Relaxed surfaces of HfAl (Cmcm)

Miller indices refer to the conventional cell with roughly a = 3.2 Å, b = 10.8 Å, c = 4.3 Å. A slab's termination, or an adsorbate's site, needn't be the most stable one. Unless it was free, the lattice is the bulk crystal's, which may come from another functional.

A (010) slab (4 Al and 4 Hf atoms), relaxed in r2SCAN:
8
Lattice="3.2497 0 0 0 4.2723 0 0 0 24.2984" pbc="T T F"
Al 0 1.068 7.46
Hf 1.625 3.204 8.498
Hf 0 1.068 10.384
Al 1.625 3.204 11.398
Al 1.625 1.068 12.901
Hf 0 3.204 13.914
Hf 1.625 1.068 15.801
Al 0 3.204 16.839

A (010) slab with F added as an adsorbate (16 Al, 1 F and 16 Hf atoms), relaxed in r2SCAN with the first 16 atoms held:
33
Lattice="6.4995 4.2723 0 -6.4995 4.2723 0 0 0 24.2984" pbc="T T F"
Al 0 1.068 6.21
Al -3.25 5.34 6.21
Al 0 5.34 6.21
Al 3.25 5.34 6.21
Hf -4.875 3.204 7.248
Hf -1.625 3.204 7.248
Hf 1.625 3.204 7.248
Hf 4.875 3.204 7.248
Hf 0 1.068 9.134
Hf -3.25 5.34 9.134
Hf 0 5.34 9.134
Hf 3.25 5.34 9.134
Al -4.875 3.204 10.148
Al -1.625 3.204 10.148
Al 1.625 3.204 10.148
Al 4.875 3.204 10.148
Al -1.621 1.066 11.636
Al -1.629 5.338 11.636
Al -4.875 5.335 11.68
Al 1.625 5.339 11.651
Hf -3.231 3.191 12.675
Hf -0.011 3.201 12.682
Hf 3.26 3.201 12.682
Hf -0.019 7.464 12.675
Hf -1.599 5.351 14.505
Hf 1.625 5.417 14.513
Hf 4.849 5.351 14.505
Hf 1.625 1.108 14.615
Al -3.231 3.23 15.615
Al -0.175 3.203 15.602
Al 3.425 3.203 15.602
Al -0.019 7.502 15.615
F 1.625 2.734 16.35

A (010) slab with F added as an adsorbate (16 Al, 1 F and 16 Hf atoms), relaxed in r2SCAN with the first 16 atoms held:
33
Lattice="6.4995 4.2723 0 -6.4995 4.2723 0 0 0 24.2984" pbc="T T F"
Al 0 1.068 6.21
Al -3.25 5.34 6.21
Al 0 5.34 6.21
Al 3.25 5.34 6.21
Hf -4.875 3.204 7.248
Hf -1.625 3.204 7.248
Hf 1.625 3.204 7.248
Hf 4.875 3.204 7.248
Hf 0 1.068 9.134
Hf -3.25 5.34 9.134
Hf 0 5.34 9.134
Hf 3.25 5.34 9.134
Al -4.875 3.204 10.148
Al -1.625 3.204 10.148
Al 1.625 3.204 10.148
Al 4.875 3.204 10.148
Al -1.625 1.068 11.643
Al -1.625 5.34 11.643
Al 1.625 1.071 11.658
Al 1.625 5.338 11.658
Hf -3.246 3.204 12.687
Hf -0.016 3.204 12.677
Hf 3.266 3.204 12.677
Hf -0.004 7.477 12.687
Hf -1.625 1.068 14.518
Hf 1.625 1.098 14.532
Hf -1.625 5.34 14.518
Hf 1.625 5.31 14.532
Al -3.104 3.204 15.613
Al -0.012 3.204 15.619
Al 3.262 3.204 15.619
Al -0.146 7.477 15.613
F -4.875 3.204 16.427

A (010) slab with F added as an adsorbate (16 Al, 1 F and 16 Hf atoms), relaxed in r2SCAN with the first 16 atoms held:
33
Lattice="6.4995 4.2723 0 -6.4995 4.2723 0 0 0 24.2984" pbc="T T F"
Al 0 1.068 6.21
Al -3.25 5.34 6.21
Al 0 5.34 6.21
Al 3.25 5.34 6.21
Hf -4.875 3.204 7.248
Hf -1.625 3.204 7.248
Hf 1.625 3.204 7.248
Hf 4.875 3.204 7.248
Hf 0 1.068 9.134
Hf -3.25 5.34 9.134
Hf 0 5.34 9.134
Hf 3.25 5.34 9.134
Al -4.875 3.204 10.148
Al -1.625 3.204 10.148
Al 1.625 3.204 10.148
Al 4.875 3.204 10.148
Al -1.613 5.343 11.65
Al -4.864 5.343 11.66
Al 1.614 5.343 11.65
Al 4.865 5.343 11.659
Hf -3.256 3.201 12.657
Hf 0 3.19 12.674
Hf 3.258 3.201 12.657
Hf 0 7.515 12.672
Hf -1.688 5.3 14.531
Hf 1.69 5.299 14.533
Hf -1.625 1.089 14.558
Hf 1.627 1.089 14.559
Al 0.001 7.307 15.514
Al -3.304 3.214 15.597
Al 3.307 3.214 15.598
Al -0.001 3.396 15.645
F 0 1.662 16.216

A (010) slab with F added as an adsorbate (16 Al, 1 F and 16 Hf atoms), relaxed in r2SCAN with the first 16 atoms held:
33
Lattice="6.4995 4.2723 0 -6.4995 4.2723 0 0 0 24.2984" pbc="T T F"
Al 0 1.068 6.21
Al -3.25 5.34 6.21
Al 0 5.34 6.21
Al 3.25 5.34 6.21
Hf -4.875 3.204 7.248
Hf -1.625 3.204 7.248
Hf 1.625 3.204 7.248
Hf 4.875 3.204 7.248
Hf 0 1.068 9.134
Hf -3.25 5.34 9.134
Hf 0 5.34 9.134
Hf 3.25 5.34 9.134
Al -4.875 3.204 10.148
Al -1.625 3.204 10.148
Al 1.625 3.204 10.148
Al 4.875 3.204 10.148
Al -1.601 1.084 11.654
Al 1.601 1.084 11.654
Al -1.601 5.325 11.654
Al 1.601 5.325 11.654
Hf -3.276 3.204 12.659
Hf 3.276 3.204 12.659
Hf 0 7.477 12.666
Hf 0 3.204 12.812
Hf -4.859 5.327 14.529
Hf 4.859 5.327 14.529
Hf -1.641 5.354 14.529
Hf 1.641 5.354 14.529
Al -3.272 3.204 15.574
Al 3.272 3.204 15.574
Al 0 7.477 15.593
Al 0 3.204 15.829
F 0 3.204 17.497
